Relaxed structures from a DFT study of an adlayer of chd on Ir(211)

They can include metastable forms and reference structures, such as a clean host or a free molecule. Learned potentials proposed many of the starting structures, and made any amorphous part.

A slab (C6H8Ir120), relaxed in rev-vdW-DF2 with the first 60 atoms held:
134
Lattice="13.643 0 0 -2.7286 13.3674 0 0 0 27.5" pbc="T T F"
Ir 6.822 0 6
Ir -0.273 1.337 6
Ir 6.276 2.674 6
Ir -0.819 4.01 6
Ir 5.73 5.347 6
Ir -1.364 6.684 6
Ir 5.184 8.02 6
Ir -1.91 9.357 6
Ir 4.639 10.694 6
Ir -2.456 12.031 6
Ir 2.183 0.446 6.788
Ir 8.732 1.782 6.788
Ir 1.637 3.119 6.788
Ir 8.186 4.456 6.788
Ir 1.091 5.792 6.788
Ir 7.64 7.129 6.788
Ir 0.546 8.466 6.788
Ir 7.094 9.803 6.788
Ir 0 11.139 6.788
Ir 6.549 12.476 6.788
Ir 11.187 0.891 7.575
Ir 4.093 2.228 7.575
Ir 10.642 3.565 7.575
Ir 3.547 4.901 7.575
Ir 10.096 6.238 7.575
Ir 3.002 7.575 7.575
Ir 9.55 8.912 7.575
Ir 2.456 10.248 7.575
Ir 9.004 11.585 7.575
Ir 1.91 12.922 7.575
Ir 0 0 8.363
Ir 6.549 1.337 8.363
Ir -0.546 2.674 8.363
Ir 6.003 4.01 8.363
Ir -1.091 5.347 8.363
Ir 5.457 6.684 8.363
Ir -1.637 8.02 8.363
Ir 4.912 9.357 8.363
Ir -2.183 10.694 8.363
Ir 4.366 12.031 8.363
Ir 9.004 0.446 9.151
Ir 1.91 1.782 9.151
Ir 8.459 3.119 9.151
Ir 1.364 4.456 9.151
Ir 7.913 5.792 9.151
Ir 0.819 7.129 9.151
Ir 7.367 8.466 9.151
Ir 0.273 9.803 9.151
Ir 6.822 11.139 9.151
Ir -0.273 12.476 9.151
Ir 4.366 0.891 9.938
Ir 10.914 2.228 9.938
Ir 3.82 3.565 9.938
Ir 10.369 4.901 9.938
Ir 3.274 6.238 9.938
Ir 9.823 7.575 9.938
Ir 2.729 8.912 9.938
Ir 9.277 10.248 9.938
Ir 2.183 11.585 9.938
Ir 8.732 12.922 9.938
Ir 13.345 1.333 10.72
Ir 6.247 2.669 10.72
Ir 12.8 4.004 10.72
Ir 5.702 5.342 10.72
Ir 12.254 6.681 10.72
Ir 5.156 8.013 10.721
Ir 11.709 9.353 10.722
Ir 4.611 10.688 10.725
Ir 11.164 12.024 10.721
Ir 4.063 13.364 10.72
Ir 2.151 0.436 11.454
Ir 8.693 1.775 11.455
Ir 1.603 3.112 11.454
Ir 8.147 4.448 11.455
Ir 1.058 5.788 11.453
Ir 7.603 7.122 11.455
Ir 0.516 8.462 11.457
Ir 7.059 9.795 11.455
Ir -0.028 11.132 11.458
Ir 6.514 12.47 11.453
Ir 11.193 0.892 12.26
Ir 4.099 2.216 12.262
Ir 10.646 3.567 12.259
Ir 3.548 4.915 12.262
Ir 10.099 6.239 12.26
Ir 2.997 7.603 12.292
Ir 9.552 8.912 12.26
Ir 2.463 10.251 12.311
Ir 9.008 11.587 12.26
Ir 1.917 12.894 12.295
Ir 13.634 0.001 13.141
Ir 6.547 1.336 13.142
Ir 13.086 2.673 13.143
Ir 5.994 4.01 13.14
Ir 12.541 5.345 13.142
Ir 5.456 6.687 13.142
Ir 11.993 8.015 13.148
Ir 4.915 9.359 13.127
Ir 11.447 10.696 13.149
Ir 4.37 12.035 13.111
Ir 8.989 0.445 13.78
Ir 1.881 1.78 13.777
Ir 8.437 3.115 13.781
Ir 1.336 4.446 13.776
Ir 7.891 5.79 13.781
Ir 0.785 7.112 13.777
Ir 7.349 8.464 13.783
Ir 0.213 9.792 13.762
Ir 6.811 11.138 13.781
Ir -0.308 12.479 13.78
Ir 4.25 0.897 14.5
Ir 10.811 2.209 14.503
Ir 3.71 3.542 14.497
Ir 10.262 4.881 14.502
Ir 3.17 6.186 14.497
Ir 9.719 7.554 14.503
Ir 9.176 10.227 14.506
Ir 8.629 12.903 14.504
Ir 2.643 8.864 14.587
Ir 2.101 11.592 14.585
H 4.919 11.548 15.907
H 5.383 9.364 16.547
C 3.291 8.871 16.65
C 1.966 9.407 16.605
C 1.765 10.864 16.629
C 2.89 11.745 16.605
C 4.313 11.25 16.781
H 1.11 8.778 16.864
H 2.714 12.769 16.948
H 3.382 7.831 16.984
C 4.467 9.737 17.033
H 0.791 11.232 16.962
H 4.753 11.803 17.628
H 4.613 9.569 18.118

A slab (C6H8Ir120), relaxed in rev-vdW-DF2 with the first 60 atoms held:
134
Lattice="13.643 0 0 -2.7286 13.3674 0 0 0 27.5" pbc="T T F"
Ir 6.822 0 6
Ir -0.273 1.337 6
Ir 6.276 2.674 6
Ir -0.819 4.01 6
Ir 5.73 5.347 6
Ir -1.364 6.684 6
Ir 5.184 8.02 6
Ir -1.91 9.357 6
Ir 4.639 10.694 6
Ir -2.456 12.031 6
Ir 2.183 0.446 6.788
Ir 8.732 1.782 6.788
Ir 1.637 3.119 6.788
Ir 8.186 4.456 6.788
Ir 1.091 5.792 6.788
Ir 7.64 7.129 6.788
Ir 0.546 8.466 6.788
Ir 7.094 9.803 6.788
Ir 0 11.139 6.788
Ir 6.549 12.476 6.788
Ir 11.187 0.891 7.575
Ir 4.093 2.228 7.575
Ir 10.642 3.565 7.575
Ir 3.547 4.901 7.575
Ir 10.096 6.238 7.575
Ir 3.002 7.575 7.575
Ir 9.55 8.912 7.575
Ir 2.456 10.248 7.575
Ir 9.004 11.585 7.575
Ir 1.91 12.922 7.575
Ir 0 0 8.363
Ir 6.549 1.337 8.363
Ir -0.546 2.674 8.363
Ir 6.003 4.01 8.363
Ir -1.091 5.347 8.363
Ir 5.457 6.684 8.363
Ir -1.637 8.02 8.363
Ir 4.912 9.357 8.363
Ir -2.183 10.694 8.363
Ir 4.366 12.031 8.363
Ir 9.004 0.446 9.151
Ir 1.91 1.782 9.151
Ir 8.459 3.119 9.151
Ir 1.364 4.456 9.151
Ir 7.913 5.792 9.151
Ir 0.819 7.129 9.151
Ir 7.367 8.466 9.151
Ir 0.273 9.803 9.151
Ir 6.822 11.139 9.151
Ir -0.273 12.476 9.151
Ir 4.366 0.891 9.938
Ir 10.914 2.228 9.938
Ir 3.82 3.565 9.938
Ir 10.369 4.901 9.938
Ir 3.274 6.238 9.938
Ir 9.823 7.575 9.938
Ir 2.729 8.912 9.938
Ir 9.277 10.248 9.938
Ir 2.183 11.585 9.938
Ir 8.732 12.922 9.938
Ir 13.342 1.331 10.722
Ir 6.251 2.667 10.719
Ir 12.794 4.007 10.722
Ir 5.705 5.343 10.719
Ir 12.25 6.679 10.722
Ir 5.159 8.015 10.719
Ir 11.705 9.352 10.721
Ir 4.614 10.692 10.72
Ir 11.16 12.023 10.721
Ir 4.07 13.364 10.722
Ir 2.151 0.439 11.455
Ir 8.704 1.775 11.458
Ir 1.602 3.112 11.455
Ir 8.152 4.445 11.456
Ir 1.052 5.785 11.455
Ir 7.605 7.123 11.451
Ir 0.507 8.459 11.456
Ir 7.061 9.8 11.453
Ir -0.037 11.132 11.455
Ir 6.52 12.472 11.46
Ir 11.191 0.886 12.298
Ir 4.097 2.23 12.261
Ir 10.648 3.54 12.294
Ir 3.55 4.903 12.26
Ir 10.101 6.223 12.264
Ir 3.003 7.577 12.259
Ir 9.55 8.927 12.262
Ir 2.461 10.252 12.261
Ir 9.003 11.61 12.297
Ir 1.915 12.924 12.261
Ir 0.011 0.005 13.121
Ir -0.538 2.673 13.118
Ir 5.988 4.013 13.138
Ir 12.549 5.344 13.142
Ir 5.441 6.684 13.144
Ir 11.997 8.02 13.141
Ir 4.898 9.356 13.139
Ir 11.456 10.698 13.144
Ir 4.361 12.033 13.149
Ir 6.538 1.341 13.15
Ir 8.963 0.453 13.771
Ir 1.898 1.78 13.783
Ir 8.415 3.126 13.782
Ir 1.347 4.454 13.782
Ir 7.876 5.795 13.775
Ir 0.795 7.126 13.781
Ir 7.334 8.454 13.775
Ir 0.251 9.8 13.781
Ir 6.791 11.116 13.775
Ir -0.289 12.473 13.783
Ir 4.265 0.871 14.505
Ir 3.718 3.546 14.505
Ir 10.243 4.918 14.498
Ir 3.169 6.22 14.503
Ir 9.711 7.554 14.498
Ir 2.623 8.891 14.502
Ir 9.171 10.188 14.5
Ir 2.081 11.564 14.504
Ir 10.854 2.252 14.58
Ir 8.655 12.888 14.574
H 8.784 0.013 16.102
C 11.891 1.729 16.446
C 11.995 0.269 16.523
H 12.822 2.302 16.466
C 10.642 2.366 16.737
C 8.083 12.842 16.681
H 10.249 13.206 16.738
C 9.462 0.103 16.985
H 10.695 3.416 17.045
H 8.226 11.826 17.059
H 8.565 2.064 17.24
C 9.539 1.577 17.402
H 6.232 12.884 17.773
H 9.739 1.631 18.49

A slab (C12H16Ir120), relaxed in rev-vdW-DF2 with the first 60 atoms held:
148
Lattice="13.643 0 0 -2.7286 13.3674 0 0 0 27.5" pbc="T T F"
Ir 6.822 0 6
Ir -0.273 1.337 6
Ir 6.276 2.674 6
Ir -0.819 4.01 6
Ir 5.73 5.347 6
Ir -1.364 6.684 6
Ir 5.184 8.02 6
Ir -1.91 9.357 6
Ir 4.639 10.694 6
Ir -2.456 12.031 6
Ir 2.183 0.446 6.788
Ir 8.732 1.782 6.788
Ir 1.637 3.119 6.788
Ir 8.186 4.456 6.788
Ir 1.091 5.792 6.788
Ir 7.64 7.129 6.788
Ir 0.546 8.466 6.788
Ir 7.094 9.803 6.788
Ir 0 11.139 6.788
Ir 6.549 12.476 6.788
Ir 11.187 0.891 7.575
Ir 4.093 2.228 7.575
Ir 10.642 3.565 7.575
Ir 3.547 4.901 7.575
Ir 10.096 6.238 7.575
Ir 3.002 7.575 7.575
Ir 9.55 8.912 7.575
Ir 2.456 10.248 7.575
Ir 9.004 11.585 7.575
Ir 1.91 12.922 7.575
Ir 0 0 8.363
Ir 6.549 1.337 8.363
Ir -0.546 2.674 8.363
Ir 6.003 4.01 8.363
Ir -1.091 5.347 8.363
Ir 5.457 6.684 8.363
Ir -1.637 8.02 8.363
Ir 4.912 9.357 8.363
Ir -2.183 10.694 8.363
Ir 4.366 12.031 8.363
Ir 9.004 0.446 9.151
Ir 1.91 1.782 9.151
Ir 8.459 3.119 9.151
Ir 1.364 4.456 9.151
Ir 7.913 5.792 9.151
Ir 0.819 7.129 9.151
Ir 7.367 8.466 9.151
Ir 0.273 9.803 9.151
Ir 6.822 11.139 9.151
Ir -0.273 12.476 9.151
Ir 4.366 0.891 9.938
Ir 10.914 2.228 9.938
Ir 3.82 3.565 9.938
Ir 10.369 4.901 9.938
Ir 3.274 6.238 9.938
Ir 9.823 7.575 9.938
Ir 2.729 8.912 9.938
Ir 9.277 10.248 9.938
Ir 2.183 11.585 9.938
Ir 8.732 12.922 9.938
Ir 13.34 1.335 10.719
Ir 6.248 2.67 10.719
Ir 12.797 4.004 10.719
Ir 5.704 5.341 10.718
Ir 12.253 6.681 10.718
Ir 5.158 8.015 10.717
Ir 11.706 9.35 10.719
Ir 4.612 10.69 10.723
Ir 11.161 12.025 10.723
Ir 4.064 13.363 10.72
Ir 2.152 0.438 11.453
Ir 8.699 1.773 11.454
Ir 1.602 3.112 11.455
Ir 8.15 4.448 11.455
Ir 1.057 5.788 11.455
Ir 7.608 7.125 11.454
Ir 0.517 8.462 11.458
Ir 7.069 9.799 11.458
Ir -0.024 11.132 11.457
Ir 6.522 12.47 11.459
Ir 11.196 0.864 12.291
Ir 4.101 2.217 12.26
Ir 10.649 3.555 12.26
Ir 3.549 4.917 12.259
Ir 10.097 6.251 12.259
Ir 2.996 7.605 12.293
Ir 9.544 8.941 12.292
Ir 2.462 10.25 12.308
Ir 9.013 11.587 12.308
Ir 1.919 12.895 12.29
Ir 0.003 0.003 13.122
Ir 6.547 1.336 13.138
Ir 13.094 2.671 13.14
Ir 5.991 4.009 13.14
Ir 12.542 5.345 13.138
Ir 5.454 6.685 13.139
Ir 12 8.017 13.148
Ir 4.914 9.353 13.115
Ir -2.182 10.696 13.113
Ir 4.367 12.036 13.126
Ir 8.973 0.451 13.782
Ir 1.886 1.783 13.779
Ir 8.43 3.118 13.777
Ir 1.338 4.448 13.778
Ir 7.885 5.786 13.778
Ir 0.788 7.117 13.78
Ir 7.344 8.451 13.781
Ir 0.22 9.791 13.763
Ir 6.775 11.13 13.764
Ir -0.297 12.483 13.78
Ir 4.254 0.903 14.499
Ir 10.801 2.239 14.497
Ir 3.713 3.546 14.497
Ir 10.258 4.881 14.495
Ir 3.171 6.189 14.498
Ir 9.723 7.524 14.499
Ir 2.663 8.875 14.587
Ir 9.214 10.211 14.588
Ir 2.097 11.598 14.588
Ir 8.646 12.936 14.591
H -1.843 11.362 15.889
H 5.294 9.929 15.952
H 4.855 12.153 16.414
H 0.472 0.181 16.542
C 3.452 9.03 16.602
C 2.077 9.424 16.63
C 10.017 10.383 16.599
C 1.717 10.85 16.612
C 8.636 10.758 16.633
C 2.744 11.846 16.632
C 8.254 12.178 16.61
C 9.267 13.188 16.644
C 4.585 10.019 16.794
C 11.134 11.395 16.771
H 3.673 8.015 16.947
H 10.254 9.373 16.945
H 0.695 11.114 16.896
H 7.226 12.426 16.884
H 11.677 0.815 16.98
H 1.314 8.716 16.963
H 7.888 10.038 16.976
C 4.173 11.496 16.98
H 2.445 12.845 16.968
C 10.688 12.848 17.028
H -1.886 11.057 17.619
H 5.151 9.693 17.686
H 4.297 11.771 18.044
H 10.756 13.056 18.114

A slab (C12H16Ir120), relaxed in rev-vdW-DF2 with the first 60 atoms held:
148
Lattice="13.643 0 0 -2.7286 13.3674 0 0 0 27.5" pbc="T T F"
Ir 6.822 0 6
Ir -0.273 1.337 6
Ir 6.276 2.674 6
Ir -0.819 4.01 6
Ir 5.73 5.347 6
Ir -1.364 6.684 6
Ir 5.184 8.02 6
Ir -1.91 9.357 6
Ir 4.639 10.694 6
Ir -2.456 12.031 6
Ir 2.183 0.446 6.788
Ir 8.732 1.782 6.788
Ir 1.637 3.119 6.788
Ir 8.186 4.456 6.788
Ir 1.091 5.792 6.788
Ir 7.64 7.129 6.788
Ir 0.546 8.466 6.788
Ir 7.094 9.803 6.788
Ir 0 11.139 6.788
Ir 6.549 12.476 6.788
Ir 11.187 0.891 7.575
Ir 4.093 2.228 7.575
Ir 10.642 3.565 7.575
Ir 3.547 4.901 7.575
Ir 10.096 6.238 7.575
Ir 3.002 7.575 7.575
Ir 9.55 8.912 7.575
Ir 2.456 10.248 7.575
Ir 9.004 11.585 7.575
Ir 1.91 12.922 7.575
Ir 0 0 8.363
Ir 6.549 1.337 8.363
Ir -0.546 2.674 8.363
Ir 6.003 4.01 8.363
Ir -1.091 5.347 8.363
Ir 5.457 6.684 8.363
Ir -1.637 8.02 8.363
Ir 4.912 9.357 8.363
Ir -2.183 10.694 8.363
Ir 4.366 12.031 8.363
Ir 9.004 0.446 9.151
Ir 1.91 1.782 9.151
Ir 8.459 3.119 9.151
Ir 1.364 4.456 9.151
Ir 7.913 5.792 9.151
Ir 0.819 7.129 9.151
Ir 7.367 8.466 9.151
Ir 0.273 9.803 9.151
Ir 6.822 11.139 9.151
Ir -0.273 12.476 9.151
Ir 4.366 0.891 9.938
Ir 10.914 2.228 9.938
Ir 3.82 3.565 9.938
Ir 10.369 4.901 9.938
Ir 3.274 6.238 9.938
Ir 9.823 7.575 9.938
Ir 2.729 8.912 9.938
Ir 9.277 10.248 9.938
Ir 2.183 11.585 9.938
Ir 8.732 12.922 9.938
Ir 6.793 -0.001 10.72
Ir 13.342 1.331 10.718
Ir 6.249 2.669 10.721
Ir 12.797 4.005 10.722
Ir 5.704 5.341 10.719
Ir 12.25 6.683 10.72
Ir 5.157 8.014 10.718
Ir 11.706 9.353 10.721
Ir 4.612 10.688 10.722
Ir 11.161 12.024 10.719
Ir 2.151 0.437 11.453
Ir 8.701 1.778 11.459
Ir 1.607 3.113 11.453
Ir 8.156 4.447 11.458
Ir 1.06 5.79 11.454
Ir 7.608 7.12 11.453
Ir 0.515 8.462 11.46
Ir 7.065 9.797 11.453
Ir -0.029 11.131 11.458
Ir 6.517 12.474 11.454
Ir 11.184 0.921 12.293
Ir 4.099 2.216 12.26
Ir 10.649 3.568 12.309
Ir 3.549 4.916 12.259
Ir 10.103 6.21 12.289
Ir 2.998 7.605 12.293
Ir 9.556 8.9 12.259
Ir 2.464 10.251 12.309
Ir 9.006 11.6 12.259
Ir 1.917 12.894 12.289
Ir 13.639 0.004 13.14
Ir 6.544 1.33 13.146
Ir -0.543 2.674 13.111
Ir 5.99 4.012 13.144
Ir -1.088 5.348 13.121
Ir 5.453 6.687 13.14
Ir 12.002 8.014 13.146
Ir 4.914 9.358 13.11
Ir 11.447 10.696 13.144
Ir 4.369 12.032 13.121
Ir 8.98 0.431 13.783
Ir 1.887 1.782 13.777
Ir 8.399 3.109 13.763
Ir 1.349 4.45 13.779
Ir 7.876 5.798 13.779
Ir 0.794 7.115 13.783
Ir 7.345 8.465 13.777
Ir 0.214 9.793 13.764
Ir 6.806 11.133 13.779
Ir -0.31 12.482 13.779
Ir 4.253 0.9 14.497
Ir 3.716 3.544 14.498
Ir 3.177 6.191 14.501
Ir 9.711 7.583 14.497
Ir 9.173 10.227 14.498
Ir 8.634 12.874 14.5
Ir 10.843 2.19 14.586
Ir 10.28 4.913 14.586
Ir 2.659 8.875 14.586
Ir 2.092 11.598 14.586
H -0.193 3.261 15.935
H 5.245 9.998 15.911
H -0.607 5.473 16.478
H 4.828 12.194 16.521
C 11.622 2.343 16.606
C 10.247 2.738 16.626
C 9.886 4.163 16.607
C 10.914 5.158 16.637
C 3.445 9.041 16.604
C 2.066 9.421 16.627
C 1.69 10.843 16.605
C 2.707 11.849 16.643
C 12.755 3.333 16.791
C 4.567 10.045 16.781
H 8.86 4.425 16.88
H 3.676 8.029 16.949
H 0.66 11.094 16.871
H 11.841 1.328 16.95
H 9.482 2.03 16.954
C 12.336 4.803 17.004
H 10.611 6.157 16.971
H 1.309 8.706 16.959
C 4.129 11.503 17.022
H 2.392 12.843 16.977
H 5.181 9.709 17.635
H -0.298 2.999 17.662
H 12.433 5.049 18.079
H 4.206 11.726 18.104

A slab (C12H16Ir120), relaxed in rev-vdW-DF2 with the first 60 atoms held:
148
Lattice="13.643 0 0 -2.7286 13.3674 0 0 0 27.5" pbc="T T F"
Ir 6.822 0 6
Ir -0.273 1.337 6
Ir 6.276 2.674 6
Ir -0.819 4.01 6
Ir 5.73 5.347 6
Ir -1.364 6.684 6
Ir 5.184 8.02 6
Ir -1.91 9.357 6
Ir 4.639 10.694 6
Ir -2.456 12.031 6
Ir 2.183 0.446 6.788
Ir 8.732 1.782 6.788
Ir 1.637 3.119 6.788
Ir 8.186 4.456 6.788
Ir 1.091 5.792 6.788
Ir 7.64 7.129 6.788
Ir 0.546 8.466 6.788
Ir 7.094 9.803 6.788
Ir 0 11.139 6.788
Ir 6.549 12.476 6.788
Ir 11.187 0.891 7.575
Ir 4.093 2.228 7.575
Ir 10.642 3.565 7.575
Ir 3.547 4.901 7.575
Ir 10.096 6.238 7.575
Ir 3.002 7.575 7.575
Ir 9.55 8.912 7.575
Ir 2.456 10.248 7.575
Ir 9.004 11.585 7.575
Ir 1.91 12.922 7.575
Ir 0 0 8.363
Ir 6.549 1.337 8.363
Ir -0.546 2.674 8.363
Ir 6.003 4.01 8.363
Ir -1.091 5.347 8.363
Ir 5.457 6.684 8.363
Ir -1.637 8.02 8.363
Ir 4.912 9.357 8.363
Ir -2.183 10.694 8.363
Ir 4.366 12.031 8.363
Ir 9.004 0.446 9.151
Ir 1.91 1.782 9.151
Ir 8.459 3.119 9.151
Ir 1.364 4.456 9.151
Ir 7.913 5.792 9.151
Ir 0.819 7.129 9.151
Ir 7.367 8.466 9.151
Ir 0.273 9.803 9.151
Ir 6.822 11.139 9.151
Ir -0.273 12.476 9.151
Ir 4.366 0.891 9.938
Ir 10.914 2.228 9.938
Ir 3.82 3.565 9.938
Ir 10.369 4.901 9.938
Ir 3.274 6.238 9.938
Ir 9.823 7.575 9.938
Ir 2.729 8.912 9.938
Ir 9.277 10.248 9.938
Ir 2.183 11.585 9.938
Ir 8.732 12.922 9.938
Ir 13.342 1.334 10.722
Ir 6.249 2.668 10.719
Ir 12.795 4.005 10.719
Ir 5.703 5.343 10.719
Ir 12.252 6.681 10.719
Ir 5.157 8.012 10.718
Ir 11.707 9.352 10.72
Ir 4.612 10.69 10.722
Ir 11.161 12.021 10.718
Ir 4.064 13.365 10.72
Ir 2.155 0.437 11.453
Ir 8.702 1.775 11.458
Ir 1.605 3.113 11.454
Ir 8.152 4.447 11.454
Ir 1.057 5.788 11.454
Ir 7.607 7.123 11.455
Ir 0.515 8.461 11.458
Ir 7.064 9.799 11.454
Ir -0.028 11.131 11.458
Ir 6.522 12.474 11.457
Ir 11.197 0.893 12.309
Ir 4.1 2.217 12.259
Ir 10.65 3.539 12.29
Ir 3.55 4.915 12.26
Ir 10.103 6.226 12.26
Ir 2.998 7.606 12.29
Ir 9.55 8.925 12.259
Ir 2.463 10.25 12.308
Ir 9.001 11.616 12.292
Ir 1.916 12.893 12.292
Ir 0.005 0.001 13.108
Ir 6.543 1.339 13.145
Ir -0.544 2.675 13.123
Ir 5.993 4.011 13.137
Ir 12.549 5.343 13.139
Ir 5.452 6.687 13.141
Ir 11.994 8.015 13.145
Ir 4.915 9.359 13.122
Ir 11.453 10.698 13.147
Ir 4.367 12.031 13.114
Ir 8.953 0.438 13.763
Ir 1.893 1.783 13.779
Ir 8.421 3.124 13.779
Ir 1.342 4.447 13.779
Ir 7.883 5.794 13.777
Ir 0.788 7.113 13.778
Ir 7.344 8.46 13.78
Ir 0.214 9.792 13.764
Ir 6.803 11.127 13.781
Ir -0.3 12.478 13.781
Ir 4.256 0.898 14.5
Ir 3.716 3.545 14.499
Ir 10.252 4.911 14.496
Ir 3.174 6.188 14.496
Ir 9.716 7.555 14.497
Ir 9.179 10.199 14.502
Ir 10.823 2.243 14.588
Ir 2.652 8.867 14.586
Ir 2.106 11.593 14.586
Ir 8.669 12.886 14.587
H 0.327 0.692 15.895
H 4.93 11.613 15.928
H 5.41 9.417 16.491
C 10.809 0.061 16.628
C 10.416 1.478 16.603
C 11.421 2.496 16.648
H -0.105 2.874 16.56
C 3.329 8.889 16.638
C 1.996 9.408 16.608
C 1.777 10.862 16.627
C 2.891 11.759 16.602
C 9.464 13.065 16.601
C 13.303 0.718 16.775
C 4.32 11.284 16.788
H 9.381 1.717 16.863
H 1.152 8.769 16.88
H 9.709 12.056 16.946
H 2.7 12.78 16.947
C 12.842 2.165 17.038
H 11.092 3.486 16.983
H 3.438 7.851 16.972
C 4.502 9.768 17.009
H 0.798 11.219 16.959
H 7.335 12.704 16.969
H 0.29 0.384 17.618
H 4.733 11.823 17.66
H 12.903 2.368 18.125
H 4.678 9.582 18.086

A slab (C12H16Ir120), relaxed in rev-vdW-DF2 with the first 60 atoms held:
148
Lattice="13.643 0 0 -2.7286 13.3674 0 0 0 27.5" pbc="T T F"
Ir 6.822 0 6
Ir -0.273 1.337 6
Ir 6.276 2.674 6
Ir -0.819 4.01 6
Ir 5.73 5.347 6
Ir -1.364 6.684 6
Ir 5.184 8.02 6
Ir -1.91 9.357 6
Ir 4.639 10.694 6
Ir -2.456 12.031 6
Ir 2.183 0.446 6.788
Ir 8.732 1.782 6.788
Ir 1.637 3.119 6.788
Ir 8.186 4.456 6.788
Ir 1.091 5.792 6.788
Ir 7.64 7.129 6.788
Ir 0.546 8.466 6.788
Ir 7.094 9.803 6.788
Ir 0 11.139 6.788
Ir 6.549 12.476 6.788
Ir 11.187 0.891 7.575
Ir 4.093 2.228 7.575
Ir 10.642 3.565 7.575
Ir 3.547 4.901 7.575
Ir 10.096 6.238 7.575
Ir 3.002 7.575 7.575
Ir 9.55 8.912 7.575
Ir 2.456 10.248 7.575
Ir 9.004 11.585 7.575
Ir 1.91 12.922 7.575
Ir 0 0 8.363
Ir 6.549 1.337 8.363
Ir -0.546 2.674 8.363
Ir 6.003 4.01 8.363
Ir -1.091 5.347 8.363
Ir 5.457 6.684 8.363
Ir -1.637 8.02 8.363
Ir 4.912 9.357 8.363
Ir -2.183 10.694 8.363
Ir 4.366 12.031 8.363
Ir 9.004 0.446 9.151
Ir 1.91 1.782 9.151
Ir 8.459 3.119 9.151
Ir 1.364 4.456 9.151
Ir 7.913 5.792 9.151
Ir 0.819 7.129 9.151
Ir 7.367 8.466 9.151
Ir 0.273 9.803 9.151
Ir 6.822 11.139 9.151
Ir -0.273 12.476 9.151
Ir 4.366 0.891 9.938
Ir 10.914 2.228 9.938
Ir 3.82 3.565 9.938
Ir 10.369 4.901 9.938
Ir 3.274 6.238 9.938
Ir 9.823 7.575 9.938
Ir 2.729 8.912 9.938
Ir 9.277 10.248 9.938
Ir 2.183 11.585 9.938
Ir 8.732 12.922 9.938
Ir 13.344 1.332 10.72
Ir 6.251 2.667 10.722
Ir 12.799 4.006 10.723
Ir 5.703 5.34 10.719
Ir 12.249 6.68 10.72
Ir 5.155 8.018 10.72
Ir 11.705 9.354 10.719
Ir 4.61 10.689 10.72
Ir 11.16 12.025 10.719
Ir 4.067 13.366 10.719
Ir 2.15 0.443 11.454
Ir 8.704 1.778 11.46
Ir 1.615 3.116 11.461
Ir 8.163 4.45 11.458
Ir 1.065 5.787 11.457
Ir 7.608 7.119 11.456
Ir 0.51 8.455 11.457
Ir 7.056 9.797 11.452
Ir -0.037 11.133 11.453
Ir 6.513 12.473 11.455
Ir 11.188 0.919 12.297
Ir 4.093 2.253 12.297
Ir 10.646 3.56 12.298
Ir 3.552 4.897 12.298
Ir 10.104 6.213 12.294
Ir 3.008 7.549 12.293
Ir 9.556 8.896 12.261
Ir 2.46 10.235 12.261
Ir 9.003 11.603 12.259
Ir 1.912 12.94 12.26
Ir 13.635 0.003 13.138
Ir 6.55 1.345 13.15
Ir -0.529 2.681 13.125
Ir 6.013 4.019 13.124
Ir -1.085 5.35 13.121
Ir 5.459 6.686 13.11
Ir 11.997 8.021 13.136
Ir 4.902 9.355 13.141
Ir 11.444 10.694 13.14
Ir 4.352 12.03 13.135
Ir 8.975 0.425 13.777
Ir 1.886 1.761 13.778
Ir 8.425 3.126 13.772
Ir 1.335 4.466 13.771
Ir 7.88 5.801 13.785
Ir 0.781 7.137 13.784
Ir 7.336 8.471 13.776
Ir 0.236 9.806 13.776
Ir 6.789 11.129 13.776
Ir -0.304 12.467 13.777
Ir 4.266 0.831 14.501
Ir 9.703 7.596 14.499
Ir 2.605 8.931 14.497
Ir 9.168 10.231 14.497
Ir 2.073 11.565 14.496
Ir 8.627 12.862 14.499
Ir 10.851 2.197 14.577
Ir 3.757 3.534 14.578
Ir 10.315 4.927 14.586
Ir 3.22 6.265 14.585
H 8.282 2.649 16.177
H 1.198 4.001 16.18
C 11.379 4.415 16.435
H 12.303 5 16.442
C 4.295 5.756 16.428
H 5.222 6.337 16.429
C 11.5 2.956 16.508
C 4.412 4.296 16.505
C 10.329 2.148 16.694
H 12.491 2.535 16.701
C 3.24 3.491 16.697
H 5.403 3.875 16.697
C 10.126 5.041 16.743
C 3.045 6.385 16.742
C 8.98 2.761 17.037
C 1.894 4.109 17.043
H 10.173 6.092 17.049
H 3.097 7.435 17.047
H 10.492 1.134 17.07
H 3.403 2.478 17.076
H 8.065 4.717 17.287
H 0.987 6.069 17.302
C 9.048 4.241 17.437
C 1.968 5.589 17.444
H 8.519 2.177 17.851
H 1.432 3.527 17.859
H 9.265 4.311 18.521
H 2.193 5.656 18.526
